Relaxed point defects in TiHf17N11O19 (Cm)

Each is one defect in a periodic cell, named by the atoms that it adds and removes. Nearby atoms may have rearranged, and its site needn't be the most stable one. Unless it was free, the lattice is the bulk crystal's, which may come from another functional.

One N vacancy (Hf34N21O38Ti2, net moment 3 μB), relaxed in r2SCAN:
95
Lattice="-10.4072 0 -0.0102 0.0263 0 -10.528 -10.3809 -12.0798 -10.5382" pbc="T T T"
N -17.583 -12.076 -20.289
O -20.297 -12.067 -19.858
N -12.834 -12.072 -18.476
N -18.023 -10.064 -18.431
Hf -13.587 -10.068 -18.385
O -15.12 -10.073 -17.03
O -9.913 -8.073 -17.031
Hf -11.805 -12.078 -16.528
N -12.455 -10.072 -16.528
Hf -17.072 -10.042 -16.509
Hf -11.864 -8.084 -16.524
N -7.24 -8.054 -16.506
Ti -14.168 -6.045 -15.162
Ti -19.394 -12.078 -15.12
Hf -14.076 -10.04 -15.097
Hf -8.86 -8.066 -15.105
O -13.568 -12.065 -15
O -18.747 -10.098 -15.031
O -13.514 -8.041 -15.047
O -8.424 -6.041 -15.018
O -10.839 -12.061 -14.595
O -16.064 -10.112 -14.604
O -10.861 -8.025 -14.598
O -5.707 -6.035 -14.579
O -18.298 -12.075 -13.214
N -13.094 -10.008 -13.167
Hf -12.331 -8.053 -13.185
N -7.892 -8.062 -13.212
Hf -12.386 -4.012 -13.151
N -7.884 -4.021 -13.212
Hf -12.342 -12.069 -13.121
Hf -17.579 -10.038 -13.142
O -13.063 -6.096 -13.081
Hf -7.146 -6.044 -13.128
O -10.839 -12.068 -11.752
O -16.025 -10.022 -11.799
O -10.874 -8.082 -11.77
O -10.851 -4.009 -11.794
O -5.633 -2.029 -11.794
O -5.635 -6.102 -11.749
N -13.516 -12.062 -11.291
N -18.689 -10.064 -11.326
Hf -14.102 -10.101 -11.252
Hf -8.909 -8.056 -11.262
N -8.307 -6.042 -11.274
N -13.53 -4.033 -11.32
Hf -8.911 -4.024 -11.259
N -8.29 -2.009 -11.317
Hf -3.71 -2.015 -11.257
Hf -19.279 -12.077 -11.184
Hf -14.092 -5.988 -11.191
Hf -17.076 -10.108 -9.845
O -12.423 -10.042 -9.802
O -7.217 -8.053 -9.751
Hf -11.823 -8.018 -9.785
N -12.431 -6.079 -9.812
Hf -6.71 -6.043 -9.839
Hf -11.872 -4.088 -9.842
O -7.212 -4.028 -9.755
Hf -6.672 -1.964 -9.834
O -1.997 -2.012 -9.77
Hf -1.49 0 -9.836
O -15.076 -10.004 -9.358
O -9.867 -8.071 -9.336
O -15.12 -6.048 -9.342
O -9.89 -4.019 -9.344
O -4.673 -2.023 -9.347
N -12.855 -8.066 -7.91
Hf -13.609 -6.045 -7.925
N -7.665 -6.039 -7.924
N -12.866 -4.028 -7.924
Hf -8.404 -4.031 -7.854
N -7.654 -2.015 -7.897
Hf -3.201 -2.013 -7.857
Hf -8.391 0.001 -7.91
Hf -8.381 -8.047 -7.843
O -15.12 -6.037 -6.548
O -9.952 -4.002 -6.503
O -4.743 -2.008 -6.499
O -9.907 0 -6.495
O -12.417 -6.042 -6.063
Hf -6.614 -6.032 -5.964
Hf -11.898 -4.001 -5.986
N -7.283 -4.024 -5.981
Hf -6.693 -2.046 -5.973
N -2.079 -2.005 -5.993
O -7.288 -0.002 -5.985
Hf -8.91 -4.015 -4.569
Hf -3.694 -2.021 -4.562
O -13.562 -4.034 -4.492
O -8.379 -1.982 -4.49
O -10.906 -4.085 -4.075
O -5.688 -1.961 -4.069
N -2.681 -2.008 -2.665
Hf -7.208 -2.04 -2.609
